Relaxed crystal structures

CdMoTeO6 (P-421m), relaxed in r2SCAN:
{"group": "P-42_1m", "cell": {"a": 5.286, "c": 9.128}, "sites": [["Cd", "2a", 0, 0, 0], ["Te", "2c", 0, 0.5, 0.2577], ["Mo", "2c", 0, 0.5, 0.6865], ["O", "4e", 0.1923, 0.6923, 0.1234], ["O", "4e", 0.7825, 0.2825, 0.7872], ["O", "4e", 0.6814, 0.1814, 0.4277]]}

Cs2TeF6 (Fm-3m), relaxed in r2SCAN:
{"group": "Fm-3m", "cell": {"a": 9.3}, "sites": [["Cs", "8c", 0.25, 0.25, 0.25], ["Te", "4a", 0, 0, 0], ["F", "24e", 0.2236, 0, 0]]}

Cs2TeCl6 (Fm-3m), relaxed in r2SCAN:
{"group": "Fm-3m", "cell": {"a": 10.572}, "sites": [["Cs", "8c", 0.25, 0.25, 0.25], ["Te", "4a", 0, 0, 0], ["Cl", "24e", 0.2419, 0, 0]]}

Cs2TeCl2F4 (C2/c), relaxed in r2SCAN:
{"group": "C2/c", "cell": {"a": 12.635, "b": 6.959, "c": 11.84, "beta": 106.59}, "sites": [["Cs", "8f", 0.1362, 0.2963, 0.1406], ["Te", "4e", 0, 0.7829, 0.25], ["F", "8f", 0.0625, 0.5759, 0.3593], ["F", "8f", 0.1322, 0.7314, 0.192], ["Cl", "8f", 0.129, 0.0311, 0.4155]]}

Cs2TeCl2F4 (P-1), relaxed in r2SCAN:
{"group": "P-1", "cell": {"a": 6.84, "b": 7.549, "c": 11.397, "alpha": 107.68, "beta": 95.04, "gamma": 63.44}, "sites": [["Cs", "2i", 0.8254, 0.3584, 0.1463], ["Cs", "2i", 0.4002, 0.2288, 0.401], ["Te", "2i", 0.1477, 0.7898, 0.2661], ["F", "2i", 0.2024, 0.9865, 0.2071], ["F", "2i", 0.1665, 0.5108, 0.2555], ["F", "2i", 0.4464, 0.7123, 0.3282], ["F", "2i", 0.312, 0.6149, 0.1131], ["Cl", "2i", -0.1071, 0.2475, 0.4484], ["Cl", "2i", 0.8159, 0.8545, 0.1311]]}

Cs2TeBr2F4 (P-1), relaxed in r2SCAN:
{"group": "P-1", "cell": {"a": 7.057, "b": 7.813, "c": 11.629, "alpha": 109.74, "beta": 101.62, "gamma": 59.62}, "sites": [["Cs", "2i", 0.8328, 0.3856, 0.1588], ["Cs", "2i", 0.4454, 0.2079, 0.3895], ["Te", "2i", 0.1579, 0.7898, 0.2579], ["F", "2i", 0.1994, 0.9937, 0.2137], ["F", "2i", 0.2067, 0.5058, 0.2409], ["F", "2i", 0.4579, 0.7084, 0.333], ["F", "2i", 0.3155, 0.6279, 0.11], ["Br", "2i", 0.9508, 0.2467, 0.4726], ["Br", "2i", 0.7897, 0.8711, 0.1054]]}

Rb2TeCl2F4 (P-1), relaxed in r2SCAN:
{"group": "P-1", "cell": {"a": 6.48, "b": 7.27, "c": 10.977, "alpha": 107.82, "beta": 96.5, "gamma": 63.81}, "sites": [["Rb", "2i", 0.8211, 0.3665, 0.1486], ["Rb", "2i", 0.3916, 0.2338, 0.4011], ["Te", "2i", 0.1511, 0.7933, 0.2614], ["F", "2i", 0.198, 0.0048, 0.2023], ["F", "2i", 0.1799, 0.4991, 0.2485], ["F", "2i", 0.4664, 0.7286, 0.3316], ["F", "2i", 0.3273, 0.618, 0.106], ["Cl", "2i", 0.8805, 0.2579, 0.4454], ["Cl", "2i", 0.8066, 0.8513, 0.1168]]}

Rb2TeBrClF4 (P-1), relaxed in r2SCAN:
{"group": "P-1", "cell": {"a": 6.505, "b": 7.34, "c": 11.029, "alpha": 107.95, "beta": 97.59, "gamma": 63.38}, "sites": [["Rb", "2i", 0.8153, 0.3702, 0.1519], ["Rb", "2i", 0.3892, 0.2389, 0.402], ["Te", "2i", 0.1469, 0.7961, 0.2619], ["F", "2i", 0.1943, 0.0081, 0.2069], ["F", "2i", 0.1781, 0.5035, 0.2483], ["F", "2i", 0.4632, 0.7264, 0.3331], ["F", "2i", 0.3193, 0.6251, 0.1071], ["Cl", "2i", 0.8837, 0.2557, 0.4478], ["Br", "2i", 0.7729, 0.8655, 0.1087]]}

CsRbTeCl2F4 (P-1), relaxed in r2SCAN:
{"group": "P-1", "cell": {"a": 6.787, "b": 7.416, "c": 11.043, "alpha": 108.33, "beta": 96.55, "gamma": 62.08}, "sites": [["Rb", "2i", 0.821, 0.3612, 0.1484], ["Cs", "2i", 0.4092, 0.2165, 0.3939], ["Te", "2i", 0.1416, 0.7846, 0.2543], ["F", "2i", 0.1949, 0.9799, 0.1895], ["F", "2i", 0.1478, 0.5052, 0.2458], ["F", "2i", 0.4487, 0.7014, 0.3215], ["F", "2i", 0.3134, 0.5939, 0.0999], ["Cl", "2i", 0.8961, 0.2508, 0.4427], ["Cl", "2i", 0.8082, 0.8543, 0.1119]]}

Cs2TeBrClF4 (P-1), relaxed in r2SCAN:
{"group": "P-1", "cell": {"a": 6.837, "b": 7.649, "c": 11.443, "alpha": 108.4, "beta": 96.95, "gamma": 63.2}, "sites": [["Cs", "2i", 0.8145, 0.3597, 0.1494], ["Cs", "2i", 0.393, 0.2346, 0.4025], ["Te", "2i", 0.1403, 0.7913, 0.2651], ["F", "2i", 0.1932, 0.9875, 0.2092], ["F", "2i", 0.1634, 0.5147, 0.2549], ["F", "2i", 0.4405, 0.715, 0.3299], ["F", "2i", 0.3011, 0.6197, 0.1135], ["Cl", "2i", 0.8939, 0.244, 0.4497], ["Br", "2i", 0.7805, 0.8591, 0.1188]]}

Cs2TeBrClF4 (P-1), relaxed in r2SCAN:
{"group": "P-1", "cell": {"a": 7.097, "b": 7.879, "c": 11.779, "alpha": 111.67, "beta": 103, "gamma": 57.15}, "sites": [["Cs", "2i", 0.8538, 0.4131, 0.1569], ["Cs", "2i", 0.4695, 0.203, 0.3886], ["Te", "2i", 0.1691, 0.8002, 0.2591], ["F", "2i", 0.1853, 1.024, 0.2264], ["F", "2i", 0.2499, 0.5023, 0.231], ["F", "2i", 0.4731, 0.7185, 0.3337], ["F", "2i", 0.3275, 0.6503, 0.1098], ["Br", "2i", 1.0032, 0.2428, 0.509], ["Cl", "2i", 0.8197, 0.8687, 0.1148]]}

Cs2TeBrClF4 (C2/c), relaxed in r2SCAN:
{"group": "C2/c", "cell": {"a": 13.701, "b": 6.826, "c": 22.65, "beta": 107.41}, "sites": [["Cs", "8f", 0.1751, 0.959, 0.0729], ["Cs", "8f", 0.1177, 0.4157, 0.204], ["Te", "8f", 0.3932, 0.4828, 0.1333], ["F", "8f", 0.4899, 0.6426, 0.1031], ["F", "8f", 0.2569, 0.3636, 0.1301], ["F", "8f", 0.3565, 0.7362, 0.164], ["F", "8f", 0.305, 0.5824, 0.057], ["Cl", "8f", 0.1212, 0.9097, 0.2218], ["Br", "8f", 0.4258, 0.1824, 0.0613]]}

Cs2TeBrClF4 (P21/c), relaxed in r2SCAN:
{"group": "P2_1/c", "cell": {"a": 11.752, "b": 5.694, "c": 16.145, "beta": 104.77}, "sites": [["Cs", "4e", -0.0084, 1.0078, 0.1468], ["Cs", "4e", 0.5882, 0.9557, 0.162], ["Te", "4e", 0.2833, 0.3528, 0.0683], ["F", "4e", 0.4348, 0.4977, 0.1368], ["F", "4e", 0.1578, 0.1159, 0.0278], ["F", "4e", 0.3268, 0.1332, 0.1603], ["F", "4e", 0.3828, 0.1519, 0.0196], ["Cl", "4e", 0.1588, 0.5166, 0.172], ["Br", "4e", 0.2124, 0.5108, 0.8722]]}
